Relaxed surfaces of Hf2Si3 (I-4m2)

Miller indices refer to the conventional cell with roughly a = 3.7 Å, c = 24.4 Å. A slab's termination, or an adsorbate's site, needn't be the most stable one. Unless it was free, the lattice is the bulk crystal's, which may come from another functional.

A (001) slab (4 Hf and 6 Si atoms), relaxed in r2SCAN+rVV10 with the first 3 atoms held:
10
Lattice="3.6633 0 0 0 3.6633 0 0 0 25.6534" pbc="T T F"
Si 1.832 1.832 10.863
Si 0 1.832 12.401
Hf 1.832 0 13.18
Si 0 0 7.528
Hf 1.832 1.832 8.123
Hf 0 0 10.246
Si 0 0 15.276
Si 1.832 1.832 15.275
Hf 0 1.832 17.373
Si 1.832 0 17.927

A (114) slab (20 Hf and 30 Si atoms), relaxed in r2SCAN+rVV10:
50
Lattice="5.1807 0 0 2.5903 13.2466 0 0 0 25.8515" pbc="T T F"
Si 2.545 2.034 7.354
Si 3.914 0.141 7.883
Hf 5.19 2.564 7.867
Si 6.502 7.077 8.026
Hf 3.911 12.693 7.971
Si 2.634 10.193 8.146
Si 5.164 10.171 8.224
Si 5.147 5.185 8.453
Hf 2.561 4.507 8.565
Hf 3.903 7.747 8.597
Si 5.15 0.95 9.914
Hf 2.573 1.612 10.131
Hf 6.474 11.657 10.186
Si 3.915 5.96 10.513
Si 2.608 9.205 10.54
Si 5.17 9.207 10.544
Si 3.884 12.291 10.532
Hf 5.185 3.519 10.888
Hf 6.479 6.748 10.852
Si 2.584 4.127 11.177
Si 5.184 13.241 12.304
Hf 5.185 0.605 12.551
Hf 3.874 10.631 12.62
Si 2.581 8.181 12.926
Si 5.19 8.181 12.926
Si 6.47 11.313 12.884
Si 1.289 5.05 12.968
Hf 3.874 5.732 13.232
Hf 2.594 2.511 13.301
Si 5.184 3.121 13.548
Si 2.584 12.236 14.675
Hf 6.479 9.615 15
Hf 5.185 12.843 14.964
Si 3.884 4.071 15.319
Si 2.608 7.157 15.311
Si 5.17 7.156 15.307
Si 3.915 10.402 15.339
Hf 5.164 1.504 15.721
Hf 1.293 4.706 15.665
Si 2.56 2.166 15.938
Hf 3.903 8.616 17.254
Hf 2.561 11.856 17.286
Si 5.147 11.178 17.398
Si 5.164 6.191 17.627
Si 2.634 6.169 17.705
Si 6.502 9.286 17.825
Hf 3.911 3.669 17.88
Hf 2.6 0.552 17.985
Si 1.324 2.975 17.969
Si 5.136 1.082 18.497

A (112) slab (40 Hf and 60 Si atoms), relaxed in r2SCAN+rVV10:
100
Lattice="5.1807 0 0 0 24.9274 0 0 0 27.6689" pbc="T T F"
Si 0.043 11.905 7.803
Si 2.617 11.895 7.788
Si 3.911 8.914 8.032
Si 3.933 21.221 7.993
Si 5.123 3.828 8.26
Si 5.151 16.158 8.268
Hf 1.307 9.633 8.466
Hf 1.323 21.928 8.457
Hf 2.584 4.448 8.668
Hf 2.593 16.768 8.65
Si 2.555 7.123 8.834
Si 2.572 19.441 8.753
Hf 5.151 6.473 9.032
Si 1.334 14.296 8.999
Hf 5.17 18.806 9
Si 1.314 2.054 9.095
Hf 3.905 1.366 9.307
Hf 3.916 13.717 9.286
Si 2.602 23.888 9.869
Si 5.179 23.868 9.926
Si 0.004 11.364 10.188
Si 2.592 11.371 10.166
Si 1.315 8.24 10.709
Si 1.329 20.635 10.654
Hf 3.894 21.475 10.804
Hf 3.885 9.041 10.898
Si 2.551 3.207 10.958
Si 2.538 15.596 10.958
Hf 5.157 3.897 11.061
Hf 5.159 16.301 11.071
Hf 2.588 5.902 11.494
Hf 2.608 18.308 11.456
Si 5.178 18.952 11.631
Hf 1.293 0.741 11.681
Si 5.168 6.545 11.674
Hf 1.288 13.183 11.781
Si 3.885 1.47 11.898
Si 3.889 13.91 11.947
Si 0 23.324 12.454
Si 2.591 23.315 12.46
Si 2.589 10.83 12.671
Si 5.18 10.838 12.684
Si 3.882 20.221 13.187
Si 3.877 7.773 13.275
Hf 1.289 20.973 13.348
Hf 1.283 8.514 13.435
Si 5.176 2.705 13.488
Si 5.178 15.163 13.522
Hf 2.588 3.344 13.616
Hf 2.594 15.804 13.636
Hf 0.004 17.818 14.033
Hf 5.179 5.351 14.053
Si 2.587 18.459 14.147
Hf 3.873 0.181 14.234
Si 2.586 5.99 14.181
Hf 3.879 12.65 14.321
Si 1.287 0.922 14.394
Si 1.292 13.402 14.482
Si 2.589 22.784 14.985
Si 5.18 22.793 14.998
Si 0.001 10.308 15.209
Si 2.59 10.299 15.215
Si 1.299 19.713 15.722
Si 1.295 7.225 15.771
Hf 3.879 20.439 15.888
Si 2.578 2.15 15.995
Hf 3.883 7.954 15.988
Si 2.588 14.671 16.038
Hf 5.178 2.794 16.175
Hf 0.018 15.314 16.213
Hf 2.567 4.798 16.608
Hf 2.569 17.322 16.598
Si 5.141 5.489 16.711
Si 5.128 18.027 16.711
Hf 1.295 24.581 16.77
Hf 1.304 12.147 16.864
Si 3.905 0.455 16.96
Si 3.919 12.988 17.015
Si 0.002 22.251 17.502
Si 2.595 22.259 17.481
Si 2.588 9.755 17.743
Si 0.011 9.734 17.8
Hf 1.315 7.33 18.362
Hf 1.326 19.905 18.383
Hf 2.56 2.223 18.637
Si 3.905 6.641 18.574
Hf 2.58 14.816 18.669
Si 3.925 19.326 18.67
Si 5.145 1.572 18.835
Si 5.162 14.182 18.916
Hf 5.175 4.248 19.001
Hf 0.003 16.854 19.019
Hf 3.914 11.694 19.212
Hf 3.898 23.99 19.203
Si 2.532 4.867 19.409
Si 2.561 17.465 19.401
Si 1.321 24.708 19.637
Si 1.343 12.402 19.676
Si 0.027 21.727 19.881
Si 2.633 21.717 19.866

A (110) slab (16 Hf and 24 Si atoms), relaxed in r2SCAN+rVV10 with the first 14 atoms held:
40
Lattice="5.1807 0 0 -2.5903 12.1915 0 0 0 25.3613" pbc="T T F"
Hf 3.886 2.098 11.386
Si 1.295 2.876 11.386
Si 1.295 9.316 11.386
Hf -1.295 10.094 11.386
Si 0 0 12.681
Si 2.59 0 12.681
Si 2.59 4.414 12.681
Hf 0 5.068 12.681
Hf 2.59 7.123 12.681
Si 0 7.777 12.681
Hf 1.295 2.098 13.976
Si 3.886 2.876 13.976
Si -1.295 9.316 13.976
Hf 1.295 10.094 13.976
Si 2.544 4.395 7.341
Si 0.046 7.797 7.341
Hf 0.016 5.122 7.618
Hf 2.574 7.069 7.618
Si 3.93 2.86 8.572
Si -1.34 9.332 8.572
Hf 1.34 2.211 8.887
Hf 1.251 9.981 8.887
Si 0 0 9.925
Si 2.59 0 10.046
Si -0.033 4.373 10.122
Hf 2.571 5.071 10.077
Hf 0.019 7.12 10.077
Si 2.624 7.819 10.122
Si 0 0 15.188
Si 2.59 0 15.182
Hf 2.564 5.005 15.247
Hf 0.027 7.187 15.247
Si -0.036 4.439 15.544
Si 2.627 7.752 15.544
Hf 3.875 2.079 16.492
Hf -1.285 10.112 16.492
Si 1.299 2.851 16.756
Si 1.292 9.341 16.756
Si 0 0 17.612
Si 2.59 0 17.605

A (116) slab (20 Hf and 30 Si atoms), relaxed in r2SCAN+rVV10:
50
Lattice="5.1807 0 0 0 14.4576 0 0 0 24.8173" pbc="T T F"
Si 3.891 4.482 7.377
Hf 5.124 2.044 7.601
Si 2.543 2.556 7.608
Si 0.032 7.496 8.043
Si 2.555 12.576 8.048
Hf 1.301 5.022 8.109
Si 2.586 7.468 8.11
Hf 1.331 9.972 8.286
Si 3.927 10.658 8.282
Hf 0.019 13.078 8.667
Hf 2.585 0.449 9.53
Si 1.317 2.94 9.741
Si 5.18 0.962 9.95
Hf 3.885 3.659 10.132
Si 0.009 6.133 10.245
Si 2.583 6.134 10.242
Hf 3.893 8.609 10.317
Si 5.154 11.148 10.433
Si 1.303 9.182 10.758
Hf 2.585 11.729 10.756
Hf 0.005 13.499 11.806
Si 3.885 1.583 11.884
Si 2.589 14.057 12.133
Hf 1.291 2.24 12.303
Si 2.611 4.711 12.409
Si 5.175 4.711 12.409
Hf 1.291 7.182 12.514
Si 2.589 9.824 12.685
Si 3.885 7.839 12.934
Hf 0.005 10.381 13.011
Si 1.303 0.241 14.059
Hf 2.585 12.151 14.062
Si 5.154 12.732 14.384
Hf 3.893 0.814 14.501
Si 0.009 3.29 14.572
Si 2.583 3.288 14.575
Hf 3.885 5.764 14.685
Si 5.18 8.461 14.867
Si 1.317 6.483 15.076
Hf 2.585 8.973 15.287
Hf 0.019 10.802 16.151
Si 3.927 13.222 16.535
Hf 1.331 13.908 16.531
Si 2.586 1.955 16.707
Hf 1.301 4.401 16.709
Si 0.032 1.927 16.774
Si 2.555 11.305 16.769
Si 2.543 6.867 17.209
Hf 5.124 7.379 17.217
Si 3.891 4.941 17.44

A (103) slab (16 Hf and 24 Si atoms), relaxed in r2SCAN+rVV10 with the first 16 atoms held:
40
Lattice="3.6633 0 0 -1.8316 13.3727 0 0 0 28.4342" pbc="T T F"
Si 0 5.585 11.953
Si 1.832 10.362 12.097
Si 1.832 1.766 12.241
Hf 1.832 7.697 12.905
Hf 0 12.274 12.959
Hf 1.832 4.236 13.354
Si 0 9.609 13.767
Hf 0 1.61 14.179
Si 0 6.235 14.255
Si 1.832 12.231 14.948
Si 0 4.08 15.293
Si 1.832 8.857 15.437
Si 1.832 0.261 15.58
Hf 1.832 6.192 16.244
Hf 0 10.769 16.298
Hf 1.832 2.731 16.694
Hf 0 4.729 7.759
Si 0 1.99 7.995
Si 0 7.319 8.542
Si 1.832 11.78 8.839
Si 1.832 3.227 8.851
Hf 1.832 0.444 9.611
Hf 1.832 9.182 9.627
Hf 1.832 5.777 9.989
Si 0 11.137 10.345
Hf 0 3.106 10.818
Si 0 7.713 10.888
Si 0 0.344 11.571
Si 0 8.103 17.061
Hf 0 0.124 17.538
Si 0 4.785 17.625
Si 1.832 10.835 18.37
Si 0 2.627 18.614
Si 1.832 7.313 18.817
Si 0.001 12.106 19.181
Hf 0 9.23 19.459
Hf 1.832 4.645 19.613
Hf 1.831 1.325 19.938
Si 0 6.748 20.394
Si 0 3.001 20.933

A (118) slab (24 Hf and 36 Si atoms), relaxed in r2SCAN+rVV10:
60
Lattice="5.1807 0 0 2.5903 15.9997 0 0 0 27.0471" pbc="T T F"
Si 5.14 12.87 7.32
Si 3.886 3.814 7.87
Hf 2.56 13.043 7.946
Hf 1.289 3.542 8.446
Si 5.168 5.908 8.727
Si 2.641 5.888 8.765
Hf 6.517 8.292 9.165
Si 3.955 8.945 9.229
Hf 5.098 14.663 9.241
Si 2.538 10.827 9.328
Si 2.49 15.32 9.349
Si 1.354 1.146 9.437
Hf 5.157 11.479 9.73
Hf 3.907 1.887 10.145
Si 2.587 4.291 10.69
Si 5.195 4.295 10.697
Hf 3.909 6.736 11.093
Hf 2.584 13.028 11.116
Si 5.177 9.255 11.405
Si 1.305 7.229 11.548
Si 6.494 15.526 11.506
Si 5.176 13.503 11.571
Hf 2.593 9.756 11.835
Hf 1.307 0.153 12.06
Si 2.616 2.572 12.574
Si 5.181 2.573 12.561
Hf 1.301 5.002 13.066
Hf 5.188 11.345 13.141
Si 3.887 5.6 13.52
Si 2.598 7.632 13.517
Si 2.598 11.849 13.53
Si 3.887 13.882 13.527
Hf 5.188 8.137 13.907
Hf 6.481 14.479 13.981
Si 2.59 0.909 14.486
Si 5.207 0.91 14.473
Hf 3.897 3.329 14.987
Hf 2.593 9.726 15.212
Si 1.314 3.956 15.541
Si 5.176 5.979 15.476
Si 6.486 12.253 15.499
Si 5.177 10.227 15.642
Hf 2.584 6.454 15.931
Hf 3.909 12.746 15.954
Si 5.195 15.186 16.35
Si 2.587 15.191 16.357
Hf 1.317 1.595 16.902
Hf 5.157 8.003 17.318
Si 3.944 2.336 17.61
Si 2.49 4.162 17.698
Si 2.538 8.655 17.719
Hf 5.098 4.818 17.806
Si 3.955 10.537 17.818
Hf 6.517 11.19 17.882
Si 2.641 13.594 18.283
Si 5.168 13.574 18.32
Hf 6.47 15.94 18.601
Hf 2.56 6.439 19.101
Si 3.886 15.668 19.177
Si 5.14 6.612 19.727
